Relaxed structures: ThPo2Br2

Films of ThPo2Br2 were cut with (001) or (110) faces. Each has the bulk's composition, and bare surfaces. Indices refer to the conventional cell of the ordered crystal (C2/m). The in-plane lattice was held at the bulk's, and all atoms relaxed.

The (001) surface of ThPo2Br2 (C2/m), 13.5 Å film, relaxed in PBEsol:
20
Lattice="8.0354 -0.0003 0 -3.2458 6.4523 0 0 0 24.788" pbc="T T F"
Po -1.304 2.592 6.672
Br 2.351 2.26 7.409
Br 1.574 5.911 7.409
Po -2.473 4.916 8.138
Th 4.679 1.909 9.103
Th 0.468 3.833 9.103
Po -0.395 0.786 10.025
Br 2.831 3.57 10.729
Br 0.235 6.307 10.729
Po -1.583 3.147 11.656
Po -2.839 5.643 13.132
Br 3.378 2.482 14.059
Br 0.783 5.219 14.059
Po -0.781 1.552 14.763
Th 2.181 0.428 15.685
Th 3.146 4.956 15.685
Po -1.949 3.874 16.65
Br 4.508 0.078 17.379
Br 2.04 2.879 17.379
Po -3.118 6.198 18.116

The (110) surface of ThPo2Br2 (C2/m), 11.8 Å film, relaxed in PBEsol:
20
Lattice="7.4834 -0.0003 0 -1.5824 7.8781 0 0 0 23.8822" pbc="T T F"
Br 1.328 2.107 5.714
Po 1.092 6.055 6.886
Po 3.8 5.546 8.092
Th 1.616 3.127 8.207
Br 4.077 1.688 8.822
Br 0.587 0.64 9.241
Po -0.912 4.712 9.67
Th 1.481 7.045 9.939
Po 1.73 4.104 11.41
Br 4.019 7.35 11.427
Br 2.309 0.382 12.456
Po 4.598 3.627 12.472
Th 4.847 0.687 13.943
Po -0.243 3.02 14.212
Br 5.741 7.092 14.641
Br 2.251 6.043 15.06
Th 4.712 4.605 15.675
Po 2.528 2.185 15.79
Po 5.236 1.677 16.996
Br 5 5.625 18.168
